Relaxed structures from a DFT study of these cases:
- HfCl4 adsorbed on a full inhibitor layer of trimethoxy(propyl)silane (bound by Si(nPr)(OMe)3 + H* → SiC5H13O2* + CH4O; 2.5 per nm²) on amorphous HfO2 with 6.7 OH per nm²
- the reaction HfCl4 → HfCl3* + Cl* at a full inhibitor layer of trimethoxy(propyl)silane (bound by Si(nPr)(OMe)3 + H* → SiC5H13O2* + CH4O; 2.5 per nm²) on amorphous HfO2 with 6.7 OH per nm²
- the reaction O-H* + HfCl4 → O-HfCl3* + HCl at a full inhibitor layer of trimethoxy(propyl)silane (bound by Si(nPr)(OMe)3 + H* → SiC5H13O2* + CH4O; 2.5 per nm²) on amorphous HfO2 with 6.7 OH per nm²
- HfCl4 adsorbed on a full inhibitor layer of trimethoxy(propyl)silane (bound by Si(nPr)(OMe)3 + H* → SiC5H13O2* + CH4O; 2.5 per nm²), less one molecule per cell, on amorphous HfO2 with 6.7 OH per nm²
- the reaction HfCl4 → HfCl3* + Cl* at a full inhibitor layer of trimethoxy(propyl)silane (bound by Si(nPr)(OMe)3 + H* → SiC5H13O2* + CH4O; 2.5 per nm²), less one molecule per cell, on amorphous HfO2 with 6.7 OH per nm²
- the reaction O-H* + HfCl4 → O-HfCl3* + HCl at a full inhibitor layer of trimethoxy(propyl)silane (bound by Si(nPr)(OMe)3 + H* → SiC5H13O2* + CH4O; 2.5 per nm²), less one molecule per cell, on amorphous HfO2 with 6.7 OH per nm²

They can include metastable forms and reference structures, such as a clean host or a free molecule. Learned potentials proposed many of the starting structures, and made any amorphous part.

A slab (C15Cl4H50Hf29O69Si3), relaxed in r2SCAN+rVV10 with the first 49 atoms held:
170
Lattice="11.0452 0 0 -0.3012 10.8186 0 0 0 32.5" pbc="T T F"
H 3.936 6.808 6
O 4.147 7.473 6.655
H 0.503 1.544 7.021
H 2.618 3.776 7.005
O 1.034 0.885 7.479
O 1.971 3.436 7.627
H 6.892 8.544 7.691
O 1.544 9.102 7.869
O 9.528 8.735 8.066
Hf 3.057 7.979 8.209
H 4.377 10.627 8.22
O 2.018 6.307 8.3
O 4.565 9.685 8.312
O 6.901 8.257 8.61
Hf -0.088 9.996 8.559
O 10.165 4.413 8.75
Hf 2.333 1.742 8.914
O 4.261 1.958 8.916
Hf 1.026 4.792 8.981
H 6.879 6.044 8.958
O 9.872 0.572 9.287
O 6.962 5.309 9.578
O 7.571 2.533 9.751
Hf 8.725 8.243 9.782
O 1.72 0.124 9.932
Hf 5.617 9.168 10.042
O 1.548 3.061 10.13
Hf 8.717 4.309 10.109
O 3.958 7.954 10.117
Hf 5.618 2.347 10.356
O 9.403 6.454 10.389
O 10.53 9.066 10.431
O 5.564 0.263 10.567
Hf 8.797 1.012 10.78
O 7.66 9.826 10.836
O 0.983 5.385 10.872
O 5.046 4.194 10.951
O 6.887 7.56 10.973
O 9.74 2.813 11.216
Hf 6.206 5.764 11.69
O 1.466 8.172 11.661
Hf 0.733 10.249 11.7
Hf -0.152 6.857 11.828
Hf 0.517 3.438 11.92
O 7.726 4.499 11.956
O 4.279 2.079 12.061
O 6.846 1.814 12.203
Hf 3.387 7.977 12.179
O 5.192 9.052 12.168
O 9.918 0.155 12.285
O 0.943 1.462 12.328
O 4.164 6.111 12.341
O 10.304 5.018 12.593
O 2.814 10.183 12.563
Hf 5.155 0.317 12.673
Hf 3.995 4.021 12.709
Hf 7.389 8.71 12.741
O 9.406 8.087 12.776
O 2.095 3.752 13.216
O 6.799 6.848 13.431
O 6.658 10.438 13.531
O 5.691 4.193 13.648
Hf 7.438 3.102 13.654
O 0.448 9.875 13.717
O 0.406 6.835 13.89
Hf 10.76 1.05 13.996
O 3.001 8.091 14.202
O 8.84 1.742 14.314
O -0.085 3.141 14.285
O 4.361 0.369 14.558
Hf 10.241 5.136 14.578
Hf 10.179 8.576 14.736
Hf 2.271 10.128 14.711
O 8.27 4.724 14.772
H 5.77 4.929 14.919
O 7.967 8.74 14.853
O 1.572 1.162 15.032
O 6.491 1.9 15.092
O 3.221 4.999 15.108
Hf 7.87 0.128 15.196
Hf 1.853 3.313 15.256
Hf 7.4 6.722 15.34
Hf 1.982 6.786 15.367
O 9.63 10.495 15.407
O 9.458 6.816 15.598
O 0.787 5.07 15.844
O 5.9 5.402 15.819
O 5.684 8.059 15.879
O 0.945 8.506 15.876
O 3.638 2.731 16.058
H 4.838 7.661 16.186
H 5.784 8.979 16.234
Hf 5.051 1.202 16.33
O 3.124 10.264 16.647
O 6.251 10.639 16.656
H 10.04 2.527 16.833
Hf 4.309 4.631 16.92
O 3.428 6.806 16.858
H 11.002 1.04 16.986
C 10.815 2.019 17.419
O 0.988 2.774 17.381
H 7.787 4.148 17.361
H 9.11 8.237 17.384
O 5.513 2.941 17.558
H 9.069 5.344 17.704
O 7.472 7.026 17.705
H 3.466 7.365 17.654
H 10.768 6.586 17.865
H 6.268 3.011 18.148
C 8.501 4.511 18.103
C 8.284 8.163 18.084
H 7.678 9.072 18.057
H 10.653 9.982 18.051
O 2.75 4.468 18.164
Si 2.946 10.17 18.233
H 10.467 1.902 18.447
H 9.184 3.732 18.393
O 5.33 5.59 18.456
O 4.342 0.572 18.568
Si 1.412 3.797 18.664
H 1.308 6.593 18.653
H 1.468 0.83 18.78
C 0.272 6.256 18.753
O 3.484 8.721 18.809
O 0.198 4.856 18.893
Si 6.665 6.221 18.965
H 0.325 8.725 19.008
C 0.1 9.792 19.009
H 8.701 8.008 19.075
C 1.38 10.626 19.088
O 7.784 4.948 19.309
Cl 7.983 1.806 19.546
H -0.169 6.715 19.645
C 4.773 0.908 19.886
H 4.929 1.985 19.934
H 6.248 8.366 19.884
H 5.703 0.388 20.117
H 3.362 7.113 20.069
C 3.145 8.183 20.091
H 9.229 9.726 20.084
H 1.661 10.717 20.148
H 2.357 2.144 20.225
C 10.231 10.142 20.179
H 10.417 0.405 20.272
C 1.629 2.953 20.297
H 2.086 8.325 20.316
C 6.478 7.41 20.378
H 4.012 0.631 20.621
H 0.699 2.51 20.674
H 3.098 4.4 20.922
H 5.549 7.116 20.872
H 3.746 8.654 20.872
H 8.556 7.663 21.027
Hf 7.913 3.576 21.126
H 10.654 9.782 21.122
C 2.153 3.996 21.3
H 1.455 4.836 21.357
C 7.548 7.633 21.453
H 7.323 9.789 21.591
Cl 5.797 4.381 21.675
Cl 9.768 4.815 21.795
H 7.552 6.779 22.135
C 7.292 8.911 22.241
H 3.07 2.579 22.659
C 2.358 3.409 22.689
H 6.306 8.884 22.714
Cl 8.036 2.055 22.905
H 8.034 9.057 23.027
H 1.416 3.029 23.092
H 2.749 4.152 23.386

A slab (C15Cl4H50Hf29O69Si3), relaxed in r2SCAN+rVV10 with the first 49 atoms held:
170
Lattice="11.0452 0 0 -0.3012 10.8186 0 0 0 32.5" pbc="T T F"
H 3.936 6.808 6
O 4.147 7.473 6.655
H 0.503 1.544 7.021
H 2.618 3.776 7.005
O 1.034 0.885 7.479
O 1.971 3.436 7.627
H 6.892 8.544 7.691
O 1.544 9.102 7.869
O 9.528 8.735 8.066
Hf 3.057 7.979 8.209
H 4.377 10.627 8.22
O 2.018 6.307 8.3
O 4.565 9.685 8.312
O 6.901 8.257 8.61
Hf -0.088 9.996 8.559
O 10.165 4.413 8.75
Hf 2.333 1.742 8.914
O 4.261 1.958 8.916
Hf 1.026 4.792 8.981
H 6.879 6.044 8.958
O 9.872 0.572 9.287
O 6.962 5.309 9.578
O 7.571 2.533 9.751
Hf 8.725 8.243 9.782
O 1.72 0.124 9.932
Hf 5.617 9.168 10.042
O 1.548 3.061 10.13
Hf 8.717 4.309 10.109
O 3.958 7.954 10.117
Hf 5.618 2.347 10.356
O 9.403 6.454 10.389
O 10.53 9.066 10.431
O 5.564 0.263 10.567
Hf 8.797 1.012 10.78
O 7.66 9.826 10.836
O 0.983 5.385 10.872
O 5.046 4.194 10.951
O 6.887 7.56 10.973
O 9.74 2.813 11.216
Hf 6.206 5.764 11.69
O 1.466 8.172 11.661
Hf 0.733 10.249 11.7
Hf -0.152 6.857 11.828
Hf 0.517 3.438 11.92
O 7.726 4.499 11.956
O 4.279 2.079 12.061
O 6.846 1.814 12.203
Hf 3.387 7.977 12.179
O 5.192 9.052 12.168
O 9.923 0.16 12.282
O 0.951 1.465 12.334
O 4.161 6.109 12.34
O 10.296 5.019 12.58
O 2.812 10.179 12.561
Hf 5.161 0.318 12.673
Hf 3.995 4.016 12.699
Hf 7.386 8.7 12.748
O 9.399 8.088 12.774
O 2.097 3.767 13.229
O 6.78 6.847 13.448
O 6.657 10.432 13.53
O 5.681 4.185 13.643
Hf 7.43 3.096 13.664
O 0.443 9.878 13.717
O 0.418 6.841 13.872
Hf 10.755 1.052 14.002
O 3.024 8.094 14.213
O 8.835 1.739 14.324
O 10.956 3.141 14.264
O 4.345 0.378 14.549
Hf 10.238 5.14 14.56
Hf 10.172 8.578 14.733
Hf 2.265 10.128 14.705
O 8.263 4.714 14.781
H 5.725 4.944 14.911
O 7.951 8.731 14.863
O 1.55 1.163 15.061
O 6.478 1.879 15.071
Hf 7.86 0.122 15.2
O 3.229 4.991 15.164
Hf 1.839 3.316 15.256
Hf 7.406 6.688 15.359
Hf 1.989 6.788 15.368
O 9.621 10.495 15.412
O 9.461 6.81 15.545
O 0.796 5.09 15.795
O 5.862 5.41 15.808
O 0.935 8.494 15.871
O 3.59 2.707 16.111
O 5.801 8.011 16.201
Hf 5.034 1.199 16.323
H 4.904 7.661 16.391
H 5.862 8.988 16.41
O 3.118 10.224 16.627
H 9.864 3.386 16.749
O 6.24 10.638 16.664
O 3.368 6.779 16.947
H 10.288 1.666 16.987
Hf 4.313 4.608 16.956
C 10.413 2.679 17.379
O 0.769 2.989 17.393
O 5.58 2.95 17.488
H 8.496 8.65 17.536
O 7.739 6.718 17.742
H 3.327 7.322 17.749
H 9.708 7.35 17.75
H 10.611 9.983 17.688
H 6.432 3.104 17.905
C 8.738 7.722 18.061
H 0.876 7.24 18.216
Si 2.775 10.309 18.188
H 1.271 1.045 18.312
O 2.848 4.276 18.311
H 9.998 2.729 18.388
O 5.423 5.559 18.444
O 4.204 0.692 18.499
Si 1.344 3.945 18.669
O 0.401 5.287 18.684
C -0.113 10.042 18.731
C 1.447 0.09 18.812
H 9.184 5.202 18.848
Si 6.618 6.412 18.976
O 3.17 8.901 18.953
H 0.108 9.019 19.04
C 0.954 6.536 19.051
H 8.744 7.931 19.128
H 6.433 8.836 19.177
H 9.906 0.824 19.346
H 2.007 6.441 19.324
H 8.881 10.058 19.507
C 9.819 10.607 19.607
H 4.516 2.328 19.699
C 4.474 1.242 19.79
H 1.62 0.348 19.866
C 8.949 5.295 19.9
H 0.409 6.945 19.91
C 6.292 8.002 19.879
Cl 7.656 2.377 20.004
O 7.507 5.397 20.07
H 5.226 8 20.107
H 5.425 0.859 20.155
C 1.128 3.115 20.318
H 9.418 6.178 20.331
H 1.943 2.399 20.449
H 0.202 2.529 20.37
H 9.307 4.415 20.424
C 2.906 8.741 20.35
H 3.685 0.975 20.497
H 3.173 7.724 20.637
H 1.848 8.901 20.575
H 10.102 10.594 20.664
H 3.507 9.435 20.944
H 8.151 8.218 21.009
H 6.951 10.427 21.118
C 7.068 8.259 21.18
H 2.06 4.745 21.4
H 0.309 4.799 21.411
Hf 6.717 3.951 21.547
C 1.165 4.12 21.481
Cl 4.813 5.328 21.584
C 6.722 9.606 21.802
H 6.853 7.458 21.894
H 5.658 9.662 22.045
H 7.278 9.778 22.725
Cl 5.679 2.234 22.776
C 1.155 3.427 22.837
H 0.264 2.803 22.946
H 2.032 2.785 22.949
Cl 8.275 4.656 23.113
H 1.161 4.147 23.657

A slab (C15H50Hf28O69Si3), relaxed in r2SCAN+rVV10 with the first 49 atoms held:
165
Lattice="11.0452 0 0 -0.3012 10.8186 0 0 0 30" pbc="T T F"
H 3.936 6.808 6
O 4.147 7.473 6.655
H 0.503 1.544 7.021
H 2.618 3.776 7.005
O 1.034 0.885 7.479
O 1.971 3.436 7.627
H 6.892 8.544 7.691
O 1.544 9.102 7.87
O 9.528 8.735 8.066
Hf 3.057 7.979 8.209
H 4.377 10.627 8.22
O 2.018 6.307 8.3
O 4.565 9.685 8.312
O 6.901 8.257 8.61
Hf -0.088 9.996 8.559
O 10.165 4.413 8.75
Hf 2.333 1.742 8.914
O 4.261 1.958 8.916
Hf 1.026 4.792 8.981
H 6.879 6.044 8.958
O 9.872 0.572 9.287
O 6.962 5.309 9.578
O 7.571 2.533 9.751
Hf 8.725 8.243 9.782
O 1.72 0.124 9.932
Hf 5.617 9.168 10.042
O 1.548 3.061 10.13
Hf 8.717 4.309 10.109
O 3.958 7.954 10.117
Hf 5.618 2.347 10.356
O 9.403 6.454 10.389
O 10.53 9.066 10.431
O 5.564 0.263 10.567
Hf 8.797 1.012 10.78
O 7.66 9.826 10.836
O 0.983 5.385 10.872
O 5.046 4.194 10.951
O 6.887 7.56 10.973
O 9.74 2.813 11.216
Hf 6.206 5.764 11.69
O 1.466 8.172 11.661
Hf 0.733 10.249 11.7
Hf -0.152 6.857 11.828
Hf 0.517 3.438 11.92
O 7.726 4.499 11.956
O 4.279 2.079 12.061
O 6.846 1.814 12.203
Hf 3.387 7.977 12.179
O 5.192 9.052 12.168
O 9.926 0.157 12.281
O 0.95 1.465 12.332
O 4.158 6.109 12.338
O 10.296 5.018 12.582
O 2.814 10.182 12.565
Hf 5.162 0.318 12.672
Hf 3.993 4.017 12.696
O 9.402 8.093 12.773
Hf 7.385 8.695 12.752
O 2.095 3.758 13.229
O 6.78 6.847 13.455
O 6.655 10.43 13.532
O 5.683 4.186 13.632
Hf 7.436 3.104 13.655
O 0.449 9.881 13.718
O 0.423 6.835 13.871
Hf 10.757 1.051 13.998
O 3.028 8.1 14.215
O 8.835 1.736 14.316
O 10.954 3.14 14.269
O 4.351 0.383 14.552
Hf 10.236 5.138 14.563
Hf 10.173 8.583 14.731
Hf 2.269 10.134 14.711
O 8.265 4.71 14.789
H 5.71 4.958 14.902
O 7.952 8.735 14.868
O 1.552 1.166 15.057
O 6.484 1.893 15.063
O 3.213 4.994 15.148
Hf 7.865 0.12 15.198
Hf 1.835 3.317 15.254
Hf 7.411 6.688 15.379
Hf 1.984 6.791 15.358
O 9.626 10.499 15.414
O 9.463 6.818 15.526
O 0.784 5.082 15.818
O 5.841 5.424 15.795
O 0.939 8.501 15.867
O 3.585 2.712 16.118
Hf 5.049 1.231 16.309
O 5.852 8.014 16.278
H 4.96 7.664 16.475
H 5.908 8.993 16.471
O 3.123 10.272 16.644
O 6.253 10.664 16.672
H 9.831 3.296 16.785
H 10.286 1.581 17.01
Hf 4.292 4.634 16.953
O 3.325 6.773 16.952
C 10.395 2.593 17.406
O 0.745 2.927 17.41
O 5.6 2.991 17.482
O 7.779 6.469 17.702
H 10.747 10.033 17.655
H 6.462 3.229 17.836
H 9.833 6.68 17.771
H 3.332 7.312 17.756
H 8.918 8.212 17.803
C 8.954 7.179 18.159
Si 2.868 10.323 18.219
O 2.809 4.267 18.293
H 0.882 7.124 18.326
H 9.988 2.633 18.42
O 5.317 5.632 18.424
O 4.295 0.714 18.511
H 1.358 1.035 18.491
Si 1.329 3.879 18.674
C -0.003 9.988 18.706
O 0.335 5.183 18.765
C 1.542 0.042 18.907
H 0.228 8.94 18.901
O 3.322 8.902 18.93
Si 6.7 6.124 18.987
C 0.877 6.426 19.169
H 8.991 7.194 19.249
H 6.762 8.547 19.29
H 9.918 0.644 19.433
H 8.99 9.819 19.428
H 1.905 6.319 19.523
C 9.886 10.418 19.605
H 4.848 2.287 19.705
H 9.425 4.835 19.747
C 4.757 1.204 19.769
O 7.343 4.875 19.838
H 1.698 0.2 19.984
H 5.73 0.761 19.993
H 0.265 6.844 19.977
C 6.545 7.712 19.97
H 5.475 7.799 20.172
C 1.202 3.014 20.321
C 3.062 8.643 20.306
H 2.046 2.326 20.415
H 0.3 2.394 20.385
C 8.604 4.723 20.46
H 3.374 7.622 20.524
H 1.997 8.742 20.537
H 4.051 0.942 20.562
H 10.151 10.319 20.663
H 8.648 3.72 20.893
H 3.632 9.322 20.949
H 8.382 7.847 21.133
H 8.741 5.446 21.272
C 7.299 7.902 21.289
H 7.245 10.067 21.296
H 2.129 4.613 21.446
H 0.379 4.686 21.418
C 1.225 3.996 21.499
H 7.053 7.083 21.973
C 6.972 9.236 21.951
H 5.9 9.314 22.154
C 1.175 3.285 22.846
H 0.268 2.681 22.93
H 7.503 9.364 22.897
H 2.029 2.613 22.963
H 1.187 3.99 23.679

A slab (C15H50Hf28O69Si3), relaxed in r2SCAN+rVV10 with the first 49 atoms held:
165
Lattice="11.0452 0 0 -0.3012 10.8186 0 0 0 30" pbc="T T F"
H 3.936 6.808 6
O 4.147 7.473 6.655
H 0.503 1.544 7.021
H 2.618 3.776 7.005
O 1.034 0.885 7.479
O 1.971 3.436 7.627
H 6.892 8.544 7.691
O 1.544 9.102 7.87
O 9.528 8.735 8.066
Hf 3.057 7.979 8.209
H 4.377 10.627 8.22
O 2.018 6.307 8.3
O 4.565 9.685 8.312
O 6.901 8.257 8.61
Hf -0.088 9.996 8.559
O 10.165 4.413 8.75
Hf 2.333 1.742 8.914
O 4.261 1.958 8.916
Hf 1.026 4.792 8.981
H 6.879 6.044 8.958
O 9.872 0.572 9.287
O 6.962 5.309 9.578
O 7.571 2.533 9.751
Hf 8.725 8.243 9.782
O 1.72 0.124 9.932
Hf 5.617 9.168 10.042
O 1.548 3.061 10.13
Hf 8.717 4.309 10.109
O 3.958 7.954 10.117
Hf 5.618 2.347 10.356
O 9.403 6.454 10.389
O 10.53 9.066 10.431
O 5.564 0.263 10.567
Hf 8.797 1.012 10.78
O 7.66 9.826 10.836
O 0.983 5.385 10.872
O 5.046 4.194 10.951
O 6.887 7.56 10.973
O 9.74 2.813 11.216
Hf 6.206 5.764 11.69
O 1.466 8.172 11.661
Hf 0.733 10.249 11.7
Hf -0.152 6.857 11.828
Hf 0.517 3.438 11.92
O 7.726 4.499 11.956
O 4.279 2.079 12.061
O 6.846 1.814 12.203
Hf 3.387 7.977 12.179
O 5.192 9.052 12.168
O 9.954 0.162 12.268
O 0.98 1.474 12.338
O 4.176 6.114 12.338
O 10.294 5.03 12.588
O 2.809 10.179 12.553
Hf 5.159 0.308 12.651
Hf 4.011 4.003 12.743
Hf 7.389 8.695 12.742
O 9.408 8.103 12.763
O 2.088 3.821 13.183
O 6.788 6.86 13.471
O 6.686 10.453 13.491
Hf 7.468 3.123 13.636
O 5.742 4.215 13.619
O 0.457 9.909 13.725
O 0.382 6.869 13.892
Hf 10.796 1.072 13.994
O -0.067 3.157 14.243
O 3.014 8.112 14.225
O 8.864 1.735 14.256
O 4.41 0.265 14.542
Hf 10.202 5.152 14.572
Hf 10.163 8.594 14.724
Hf 2.269 10.099 14.718
O 8.272 4.68 14.808
O 7.984 8.783 14.828
H 5.784 4.903 14.859
O 3.191 5.134 15.006
Hf 7.921 0.135 15.133
O 1.576 1.223 15.087
O 6.573 1.861 15.15
Hf 1.866 3.346 15.202
Hf 1.931 6.799 15.35
Hf 7.366 6.753 15.415
O 9.649 10.532 15.409
O 3.862 2.814 15.458
O 9.439 6.848 15.582
O 0.744 5.072 15.81
O 5.857 5.366 15.778
O 0.961 8.566 15.857
Hf 4.983 1.294 16.219
O 6.061 8.016 16.389
H 6.091 9.609 16.679
O 3.05 10.445 16.659
O 6.265 10.607 16.662
Hf 4.225 4.678 16.77
H 5.294 7.59 16.788
H 0.13 2.043 16.91
H 10.024 3.415 17.071
O 3.107 6.568 17.053
O 2.368 3.691 17.381
O 5.268 2.965 17.519
C 10.511 2.586 17.598
H 9.317 7.655 17.716
H -0.162 10.444 17.657
H 3.26 7.207 17.766
H 9.737 1.88 17.909
O 7.731 6.365 17.903
H 5.995 3.161 18.137
H 0.591 6.932 18.052
H 7.765 8.433 18.135
Si 2.949 10.288 18.248
H 10.488 5.601 18.265
C 8.411 7.569 18.313
O 5.162 5.586 18.382
O 4.508 0.53 18.545
H 0.224 9.063 18.635
O 0.161 3.031 18.744
C 0.093 10.149 18.678
Si 1.592 3.847 18.806
C 0.22 6.188 18.766
O 3.339 8.772 18.771
H 1.592 1.099 18.905
Si 6.636 5.644 18.972
C 1.701 0.027 19.086
O 7.125 4.07 19.16
O 1.278 5.389 19.247
H 9.032 10.151 19.254
H 8.684 7.522 19.367
H 9.166 4.216 19.589
H 10.818 6.714 19.616
C 9.999 10.494 19.634
H 5.829 10.634 19.608
C 5.359 0.587 19.681
H 5.827 1.572 19.708
H 10.242 0.756 19.787
H 3.408 2.544 19.751
H 8.436 2.617 19.761
C 8.269 3.684 19.914
H 3.169 7.18 20.049
H 5.431 8.11 20.034
C 2.863 8.225 20.009
H 1.773 8.269 20.062
C 2.647 3.192 20.199
H 1.551 10.756 20.172
H 3.881 4.952 20.424
H 7.061 8.59 20.428
H 4.784 0.452 20.603
C 6.704 6.466 20.643
H 10.158 10.036 20.615
C 6.247 7.929 20.739
H 2.03 2.546 20.836
H 3.29 8.761 20.86
H 8.104 3.863 20.981
C 3.331 4.257 21.067
H 7.687 6.346 21.114
H 6.023 5.844 21.242
H 5.115 3.139 21.58
H 2.568 4.851 21.578
C 4.288 3.646 22.084
C 5.814 8.309 22.15
H 5.514 9.358 22.213
H 4.969 7.696 22.475
H 3.778 2.908 22.709
H 4.716 4.403 22.747
H 6.628 8.152 22.862

A slab (C15H50Hf28O69Si3), relaxed in r2SCAN+rVV10 with the first 49 atoms held:
165
Lattice="11.0452 0 0 -0.3012 10.8186 0 0 0 30" pbc="T T F"
H 3.936 6.808 6
O 4.147 7.473 6.655
H 0.503 1.544 7.021
H 2.618 3.776 7.005
O 1.034 0.885 7.479
O 1.971 3.436 7.627
H 6.892 8.544 7.691
O 1.544 9.102 7.87
O 9.528 8.735 8.066
Hf 3.057 7.979 8.209
H 4.377 10.627 8.22
O 2.018 6.307 8.3
O 4.565 9.685 8.312
O 6.901 8.257 8.61
Hf -0.088 9.996 8.559
O 10.165 4.413 8.75
Hf 2.333 1.742 8.914
O 4.261 1.958 8.916
Hf 1.026 4.792 8.981
H 6.879 6.044 8.958
O 9.872 0.572 9.287
O 6.962 5.309 9.578
O 7.571 2.533 9.751
Hf 8.725 8.243 9.782
O 1.72 0.124 9.932
Hf 5.617 9.168 10.042
O 1.548 3.061 10.13
Hf 8.717 4.309 10.109
O 3.958 7.954 10.117
Hf 5.618 2.347 10.356
O 9.403 6.454 10.389
O 10.53 9.066 10.431
O 5.564 0.263 10.567
Hf 8.797 1.012 10.78
O 7.66 9.826 10.836
O 0.983 5.385 10.872
O 5.046 4.194 10.951
O 6.887 7.56 10.973
O 9.74 2.813 11.216
Hf 6.206 5.764 11.69
O 1.466 8.172 11.661
Hf 0.733 10.249 11.7
Hf -0.152 6.857 11.828
Hf 0.517 3.438 11.92
O 7.726 4.499 11.956
O 4.279 2.079 12.061
O 6.846 1.814 12.203
Hf 3.387 7.977 12.179
O 5.192 9.052 12.168
O 9.953 0.165 12.271
O 0.98 1.473 12.339
O 4.171 6.111 12.334
Hf 5.163 0.31 12.65
O 10.291 5.026 12.578
O 2.809 10.176 12.554
Hf 4.003 4.005 12.731
Hf 7.384 8.689 12.748
O 9.41 8.101 12.766
O 2.086 3.808 13.19
O 6.785 6.864 13.483
O 6.679 10.452 13.497
Hf 7.464 3.125 13.639
O 5.732 4.211 13.606
O 0.458 9.914 13.723
O 0.388 6.861 13.887
Hf 10.796 1.074 13.996
O -0.071 3.159 14.244
O 3.011 8.107 14.23
O 8.861 1.734 14.258
O 4.4 0.284 14.537
Hf 10.202 5.152 14.557
Hf 10.161 8.601 14.722
Hf 2.27 10.095 14.712
O 8.277 4.677 14.809
H 5.745 4.964 14.81
O 7.975 8.786 14.826
O 3.169 5.128 15.011
Hf 7.923 0.133 15.136
O 1.57 1.227 15.102
O 6.567 1.859 15.143
Hf 1.857 3.352 15.21
Hf 1.921 6.802 15.369
Hf 7.392 6.752 15.45
O 9.649 10.532 15.41
O 3.845 2.821 15.498
O 9.451 6.859 15.57
O 5.811 5.422 15.728
O 0.728 5.068 15.82
O 0.962 8.573 15.846
Hf 4.98 1.299 16.216
O 6.274 7.984 16.641
O 3.074 10.408 16.651
O 6.283 10.631 16.686
Hf 4.233 4.696 16.763
H 6.179 9.635 16.801
H 10.156 3.345 17.018
H 0.018 1.802 17.069
O 3.115 6.56 17.061
H 5.589 7.549 17.162
O 2.363 3.724 17.44
H 9.883 5.517 17.448
O 5.301 2.99 17.496
C 10.47 2.514 17.656
O 7.852 5.888 17.716
H 3.317 7.229 17.73
H -0.01 10.083 17.67
H 9.569 1.995 17.996
H 5.984 3.118 18.173
C 9.21 5.906 18.204
Si 3.037 10.247 18.238
O 5.254 5.608 18.338
H 9.512 6.931 18.433
O 4.501 0.604 18.501
O 3.608 8.781 18.73
C 0.219 9.872 18.716
O 0.144 2.964 18.792
Si 1.537 3.844 18.826
H 0.407 8.792 18.753
H 1.57 0.906 18.93
Si 6.728 5.528 18.92
H 9.301 5.289 19.098
O 1.158 5.425 19.13
C 1.469 10.665 19.117
H 9.149 9.808 19.212
H 6.382 0.457 19.311
H 7.664 8.38 19.281
O 7.024 3.958 19.384
C 5.374 0.756 19.61
H 5.959 8.375 19.589
C 10.077 10.233 19.598
H 10.256 0.5 19.652
H 5.372 1.802 19.92
H 8.914 3.318 19.981
H 4.443 3.947 20.027
H 3.707 7.159 19.961
C 6.923 8.141 20.049
C 3.317 8.177 19.992
H 2.754 2.169 20.146
H 2.24 8.142 20.171
H 1.634 10.592 20.202
C 2.446 3.203 20.327
H 0.128 6.764 20.283
H 5.054 0.132 20.448
C 7.902 3.453 20.376
C 0.596 5.781 20.379
C 7.004 6.648 20.378
H 10.215 9.871 20.622
H 7.529 2.481 20.705
H 10.873 5.069 20.706
C 3.662 4.009 20.787
H 7.974 6.441 20.847
H 3.803 8.719 20.809
H 3.413 5.074 20.854
H 7.182 10.073 21.031
H 1.707 3.145 21.139
H 6.25 6.389 21.134
H 7.942 4.116 21.246
H 1.362 5.836 21.161
C 7.148 9.01 21.28
H 8.094 8.757 21.764
H 6.353 8.858 22.016
H 4.478 2.477 22.091
C 4.214 3.538 22.128
H 5.11 4.095 22.414
H 3.474 3.66 22.923
